Crystal record: CsRbNbI6 (F-43m)

CsRbNbI6 was derived from Cs2NbI6 (Fm-3m; itself a constructed crystal) by replacing 50% of the Cs by Rb in an ordered pattern.

Structure relaxed by r2SCAN in the program VASP. Relaxed separately: PBEsol (VASP), the machine-learned potential PET-OMAD-S and LDA (GPAW).

Computing times, on virtual CPUs of a shared Intel Xeon server
Method | k-points | One run
r2SCAN (VASP) | 5×5×5 | not given
r2SCAN (GPAW) | 5×5×5 | 7.1 min on 8 CPUs
PBEsol (VASP) | 5×5×5 | not given
LDA (GPAW) | 5×5×5 | 83 s on 2 CPUs
r2SCAN+rVV10 (VASP) | 5×5×5 | not given
PET-OMAD-S | n/a | under 1 s on 1 CPU
PBEsol+DMFT (w2dynamics) | 6×6×6 | not given
One run is the wall time to compute the 9-atom cell from scratch, at fixed geometry with those k-points, plus any analysis of its bands, orbitals and charges, which differs between methods. DMFT's k-points and times are for primitive cells, which can have fewer atoms, and one run covers its bands and all the iterations of its loop.

The formation energy's elemental references include the I2 molecule. The density of states is a broadened average over interpolated bands, and can be 20% or more from the value at the Fermi level itself. The k-mesh alone can make changes of about 3% in the density of states, so its trend here is hardly resolved.

The crystal is cubic (F-43m). Its primitive cell in extended XYZ format, in Å:
9
Lattice="-4.094 -5.7898 4.094 4.094 -5.7898 4.094 0 0 8.188" pbc="T T T"
Nb 0 0 0
I -2.11 -5.79 6.078
I 2.11 -5.79 10.298
I 2.11 -5.79 6.078
I -2.11 -5.79 10.298
I 0 -2.806 8.188
I 0 -8.773 8.188
Rb 0 -2.895 4.094
Cs 0 -8.685 12.282

Formation energy (eV/atom): r2SCAN gives −1.266, PBEsol gives −1.142, PET-OMAD-S gives −1.095, LDA gives −1.315
Volume per atom (Å³): r2SCAN gives 43.13, PBEsol gives 39.93, PET-OMAD-S gives 39.64, LDA gives 37.43
Bulk modulus (GPa): PET-OMAD-S gives 13
Density of states within 0.4 eV of E_F (states/eV per atom): r2SCAN gives 0.78, PBEsol gives 0.71, LDA gives 0.66

It has no band gap in r2SCAN, and the states at the Fermi level are mainly Nb d. The hybrid HSE06 in the program VASP has no result, as it failed a test of convergence. Dynamical mean-field theory (PBEsol+DMFT in w2dynamics; U = 3.1 eV and J = 0.48 eV on Nb d; a static U of 3 eV on I p) describes the paramagnet at 600 K. Such results depend on U and J, and some true Mott insulators stay metals. The paramagnet is a bad metal, in which d electrons of Nb scatter too strongly to form quasiparticles, so it has no mass enhancement. It has unscreened d moments of up to 1.0 μB.

At 0 K, PET-OMAD-S finds no imaginary vibration in a supercell of 72 atoms.